Relaxed structures: amorphous Hf65Lu35 oxynitride with 50% N

A learned potential made each cell by melting and quenching, and DFT then relaxed it at 0 K.

A cell of the glass, with its volume free (Hf27Lu14N30O30), relaxed in r2SCAN+rVV10:
101
Lattice="11.0775 0 0 0 11.0775 0 0 0 11.0775" pbc="T T T"
O 10.118 4.77 0.058
N 8.661 7.632 0.181
N 1.416 7.831 0.325
Hf 5.516 9.347 0.297
N 5.23 7.307 0.477
Hf 9.403 1.036 0.563
Hf 6.009 2.558 0.586
Hf 3.423 0.774 0.79
Hf 0.484 3.695 0.935
Lu 3.779 4.733 1.139
Lu 8.359 5.607 1.206
O 10.138 10.074 1.164
O 1.751 5.174 1.624
N 4.059 2.529 1.681
N 6.946 9.396 1.908
O 4.546 10.547 1.892
N 1.835 11.01 1.886
Hf 8.755 8.552 2.085
O 10.183 6.709 2.186
Hf 1.17 7.085 2.224
N 6.718 1.923 2.541
O 9.457 0.989 2.596
N 10.655 3.502 2.748
Lu 5.513 7.635 2.838
N 5.101 5.008 2.949
O 7.566 6.921 2.948
O 3.274 7.502 2.903
Hf 0.057 10.772 3.025
O 8.252 4.436 3.053
Hf 2.953 9.584 3.105
N 0.96 8.869 3.333
Lu 6.353 10.909 3.381
Hf 8.436 2.441 3.525
Hf 4.934 2.897 3.538
O 9.332 9.636 3.817
Lu 10.11 5.376 4.061
N 1.152 6.074 4.123
O 4.853 9.425 4.088
Lu 1.052 3.033 4.209
Hf 6.751 5.369 4.297
Hf 3.319 5.734 4.381
N 3.177 3.676 4.537
N 0.624 0.957 4.677
O 6.691 3.435 4.901
N 5.029 1.215 4.963
N 5.265 6.515 5.158
Hf 1.141 7.849 5.22
O 2.605 9.751 5.161
N 8.427 1.19 5.349
O 8.387 5.806 5.488
O 7.052 9.694 5.617
O 10.809 3.932 5.673
Hf 9.016 10.21 5.661
Hf 4.448 10.486 5.885
N 11.01 9.5 6.121
N 2.619 6.747 6.211
Lu 3.477 2.492 6.332
Hf 1.259 11.039 6.321
O 10.696 6.946 6.415
Hf 6.606 1.997 6.451
Lu 9.867 2.312 6.777
Hf 4.476 7.007 6.988
N 3.132 0.498 7.142
Hf 8.583 6.754 7.207
O 5.119 3.123 7.418
Lu 0.699 5.169 7.352
N 4.55 9.009 7.49
N 6.031 0.28 7.588
Hf 6.602 9.273 7.617
O 0.108 0.939 7.67
O 2.195 3.555 7.701
N 8.793 8.82 7.725
Hf 0.065 8.511 7.935
N 7.964 2.512 8.037
O 6.674 7.035 7.967
O 10.616 3.543 8.463
O 1.738 9.427 8.529
O 9.531 5.801 8.569
N 4.16 6.082 8.85
O 0.961 6.798 8.795
Hf 4.046 10.86 8.926
Lu 3.895 3.947 9.094
Lu 1.122 2.203 9.191
Hf 7.101 0.931 9.326
Hf 8.861 3.774 9.523
Lu 2.843 7.756 9.705
N 6.602 9.717 9.659
O 10.593 8.955 9.792
O 8.863 0.049 9.946
Hf 8.596 9.132 9.91
O 2.477 0.762 10.017
Hf 5.9 6.172 10.005
O 7.672 5.214 10.25
N 5.263 1.099 10.396
Lu 10.718 6.814 10.539
O 2.219 3.676 10.56
N 3.621 9.676 10.587
N 5.315 4.296 10.748
N 7.956 2.376 10.868
Lu 1.126 9.996 10.91
N 11.051 1.894 11.068

A cell of the glass, with its volume free (Hf27Lu14N30O30), relaxed in r2SCAN+rVV10:
101
Lattice="11.0875 0 0 0 11.0875 0 0 0 11.0875" pbc="T T T"
Hf 4.771 8.83 0.005
Hf 5.676 3.172 0.113
N 10.874 9.493 0.076
Lu 1.826 0.265 0.319
Lu 3.173 5.515 0.343
N 10.839 1.257 0.412
O 8.574 0.422 0.934
Lu 11.001 5.368 1.03
Lu 7.511 5.948 1.045
Hf 1.395 8.387 1.036
Hf 9.149 2.562 1.23
O 5.742 7.098 1.3
N 7.308 3.794 1.353
N 5.902 1.394 1.568
O 4.485 3.971 1.563
O 2.948 1.366 1.669
Hf 10.288 10.568 1.839
O 3.075 7.445 1.979
N 5.038 9.665 2.006
O 1.897 4.98 2.054
Lu 7.154 10.411 2.053
O 8.877 9.137 2.185
O 1.261 10.129 2.24
N 10.399 3.719 2.302
O 0.28 7.248 2.406
Hf 4.455 0.511 2.576
O 8.839 5.979 2.671
Lu 2.784 3.154 2.884
Hf 6.329 2.944 2.972
Hf 4.955 7.86 2.958
N 8.282 2.364 3.245
Lu 1.876 6.399 3.666
N 10.235 0.069 3.764
Hf 9.13 4.22 3.767
Lu 9.148 7.76 3.799
N 4.668 2.097 3.992
N 6.795 8.111 4.083
O 7.241 11.076 4.089
Lu 1.11 10.665 4.391
O 2.033 1.54 4.461
O 6.796 4.242 4.593
Hf 8.89 1.192 4.699
O 2.625 4.246 4.724
N 4.072 6.88 4.756
O 1.82 8.615 5.048
N 4.388 10.299 5.076
O 8.636 5.989 5.301
Hf 6.441 9.733 5.332
N 9.882 3.038 5.514
N 0.49 5.622 5.514
Lu 6.482 6.42 5.545
Hf 3.897 1.169 5.602
O 9.915 8.615 5.724
Lu 1.101 3.058 5.904
Hf 3.602 8.576 6.105
Hf 3.413 5.411 6.187
O 0.216 11.075 6.327
Hf 6.475 3.363 6.449
O 7.754 1.635 6.471
Hf 9.91 5.046 6.546
Lu 0.558 7.595 6.506
N 5.276 5.009 6.848
O 5.637 8.22 6.77
O 2.399 1.516 6.995
N 7.626 10.123 6.956
N 5.038 1.975 7.157
Hf 9.761 9.944 7.23
N 2.602 6.92 7.421
O 2.519 4.095 7.576
Hf 9.253 2.312 7.703
N 8.059 4.062 7.665
O 3.037 9.762 7.73
Hf 1.396 0.014 8.024
N 10.969 3.581 8.027
N 10.335 6.255 8.252
N 0.485 9.04 8.257
Hf 7.053 8.726 8.423
Lu 6.326 0.65 8.549
N 10.492 0.738 8.587
O 7.346 6.74 8.571
Hf 3.553 2.544 8.654
Hf 1.141 5.26 8.693
Lu 5.387 5.788 8.909
N 8.937 9.295 9.111
Hf 2.513 8.203 9.152
O 8.102 1.431 9.348
Hf 8.649 5.181 9.32
N 2.037 1.4 9.533
Hf 10.426 7.987 9.745
N 6.01 9.792 9.774
O 5.057 1.761 9.854
Hf 0.327 2.588 9.938
O 4.216 4.173 9.895
N 4.158 7.173 10.009
Hf 9.432 11.061 10.148
O 6.793 4.819 10.231
N 1.346 4.297 10.451
N 1.23 7.025 10.452
O 9.564 3.734 10.579
N 2.831 9.485 10.824
O 9.254 6.504 10.884

A cell of the glass, with its volume free (Hf27Lu14N30O30), relaxed in r2SCAN+rVV10:
101
Lattice="11.1455 0 0 0 11.1455 0 0 0 11.1455" pbc="T T T"
N 7.164 3.148 0
O 0.801 10.855 0.165
O 9.456 9.319 0.31
Hf 5.485 2.029 0.5
N 5.003 6.157 0.535
O 8.031 7.198 0.615
Lu 4.156 8.601 0.615
Hf 3.426 4.75 0.671
O 9.56 4.67 0.761
Lu 0.714 8.561 0.887
O 3.775 10.681 0.92
Lu 1.486 2.005 1.06
Hf 8.996 2.811 1.064
Hf 10.147 11.123 1.146
N 1.423 4.255 1.346
N 3.717 2.695 1.37
Hf 7.693 8.978 1.607
N 11.015 6.689 1.678
O 2.566 8.235 2.024
O 5.765 8.495 2.006
O 5.952 0.938 2.123
N 10.637 1.805 2.128
Hf 9.107 6.261 2.106
N 8.521 10.681 2.483
Hf 5.45 6.465 2.614
N 0.055 9.735 2.68
O 7.938 2.628 2.776
Lu 4.086 0.248 3.038
O 2.091 1.254 2.987
N 3.732 5.282 3.051
Lu 0.712 5.328 3.227
N 8.368 7.994 3.203
Hf 3.217 3.243 3.268
O 7.126 5.585 3.259
Hf 7.339 0.785 3.582
O 9.791 5.164 3.69
Hf 1.605 8.86 3.772
Hf 9.638 9.522 4.042
Hf 0.389 1.844 4.081
N 1.462 3.532 4.419
Lu 8.26 3.923 4.428
N 5.822 10.82 4.51
N 1.423 6.958 4.608
N 5.099 7.25 4.622
O 3.186 9.852 4.563
N 4.101 2.182 4.7
Hf 3.317 6.18 4.914
O 9.858 2.46 5.096
Hf 7.481 7.143 5.068
O 8.684 10.927 5.188
O 7.184 2.191 5.359
Hf 5.047 9.298 5.506
N 0.521 9.486 5.469
N 9.204 8.133 5.626
O 1.458 1.122 5.775
Hf 2.635 2.915 6.111
O 7.465 5.316 6.082
Lu 5.42 1.189 6.185
Hf 11.108 7.542 6.202
Hf 8.807 1.393 6.501
N 3.253 4.901 6.486
Hf 2.043 10.515 6.46
N 6.705 8.442 6.57
O 10.528 5.625 6.714
Lu 5.52 4.476 7.018
N 4.322 10.463 7.114
Hf 8.662 9.56 7.209
O 9.921 0.073 7.535
O 4.31 2.595 7.457
N 1.703 7.419 7.644
N 7.202 0.542 7.669
O 1.377 2.989 7.782
Lu 1.052 5.151 7.917
Lu 8.959 4.832 8.01
O 9.269 2.595 8.081
N 10.086 8.401 8.113
Hf 6.431 7.539 8.425
N 1.396 10.633 8.382
O 6.945 3.697 8.528
N 5.21 5.869 8.585
Hf 5.885 10.484 8.692
Lu 11.117 1.339 8.877
Hf 0.796 8.701 8.873
Lu 3.134 3.214 9.143
Lu 3.38 6.955 9.083
N 7.613 9.186 9.099
N 7.866 6.296 9.276
Hf 7.655 1.91 9.416
O 10.655 4.703 9.365
O 4.96 8.61 9.509
Hf 9.043 7.926 9.934
N 5.715 0.835 10.017
N 2.293 5.231 9.994
O 1.951 1.778 10.106
Hf 6.343 5.013 10.239
Lu 2.689 10.911 10.18
O 11.12 7.367 10.299
O 2.366 8.629 10.358
O 4.7 3.729 10.45
N 9.375 1.366 10.674
Hf 0.287 5.381 11.132

A cell of the glass, with its volume free (Hf27Lu15N31O30), relaxed in r2SCAN+rVV10:
103
Lattice="11.0728 0 0 0 11.0728 0 0 0 11.0728" pbc="T T T"
N 9.967 9.761 0.047
N 7.506 5.047 0.221
Hf 0.828 8.979 0.185
N 6.317 2.41 0.275
O 8.158 7.656 0.515
N 4.28 10.844 0.655
Lu 10.572 0.742 0.941
N 2.615 7.722 0.89
Hf 5.572 4.22 1.042
O 5.321 8.194 0.989
O 2.008 4.884 1.075
N 9.131 2.44 1.275
N 7.406 10.514 1.504
O 10.177 5.526 1.574
N 1.041 2.434 1.743
O 1.236 10.417 1.68
Hf 7.41 1.551 1.766
O 10.904 8.198 1.906
Hf 8.965 9.041 1.902
Hf 5.539 9.927 2.108
O 4.206 3.246 2.248
Hf 7.932 5.938 2.189
Lu 0.947 6.466 2.259
Lu 2.656 0.663 2.53
Hf 10.254 3.571 2.64
N 5.975 5.481 2.611
Lu 4.253 6.992 2.557
Hf 2.323 3.728 2.911
O 9.96 10.557 2.97
O 4.687 0.239 3.396
N 8.355 7.626 3.359
N 6.83 2.371 3.531
N 8.703 4.668 3.559
N 5.349 8.515 3.695
Hf 0.554 9.314 3.669
O 2.579 7.689 3.831
N 0.709 4.707 3.868
O 3.428 5.205 4.103
O 2.343 2.227 4.244
N 9.918 2.191 4.156
Lu 5.339 4.071 4.239
O 0.309 7.289 4.213
O 7.492 10.303 4.644
N 1.954 10.528 4.567
Hf 6.161 0.88 4.791
Lu 9.692 6.195 4.774
Hf 9.321 0.32 4.878
Hf 7.027 8.348 4.85
Hf 8.332 3.33 5.071
Hf 1.793 6.172 5.231
Lu 3.805 8.913 5.282
N 10.403 9.575 5.376
O 4.911 2.339 5.643
Lu 0.468 2.873 5.639
Lu 3.267 0.948 5.731
N 6.749 4.486 6.001
O 4.997 10.719 6.045
O 8.388 7.251 6.144
N 7.584 1.54 6.175
N 9.716 4.388 6.4
Hf 0.692 10.596 6.45
N 10.43 1.029 6.537
O 3.135 7.13 6.488
O 1.718 4.505 6.592
N 5.696 8.227 6.619
N 0.5 7.099 6.891
O 2.604 9.817 7.12
N 1.951 1.718 7.216
Hf 9.846 8.167 7.342
Hf 6.104 2.807 7.376
Hf 8.015 5.29 7.501
Hf 4.826 6.582 7.561
O 4.597 4.311 7.756
Hf 6.039 10.049 7.75
Lu 8.839 1.296 7.969
Lu 0.058 5.25 8.043
O 8.063 10.128 7.999
Hf 2.822 3.464 8.063
O 0.135 9.528 8.118
Hf 1.933 8.228 8.152
N 5.517 0.977 8.531
N 7.761 3.393 8.494
O 6.499 6.221 8.565
N 9.353 6.605 8.568
Lu 1.854 0.587 9.117
N 3.715 7.371 9.144
N 1.815 4.656 9.338
O 5.891 9.202 9.609
N 2.179 9.645 9.854
N 3.01 2.278 10.001
O 8.57 1.111 10.109
O 10.287 4.181 10.149
O 0.731 7.155 10.069
O 0.326 1.532 10.17
Lu 8.015 10.182 10.279
Hf 4.807 1.329 10.426
Hf 8.372 3.311 10.494
Lu 6.347 6.916 10.538
Hf 2.667 6.124 10.559
Lu 9.752 6.36 10.672
Hf 3.916 9.005 10.689
Hf 1.189 3.252 10.824
O 4.584 5.553 11.063
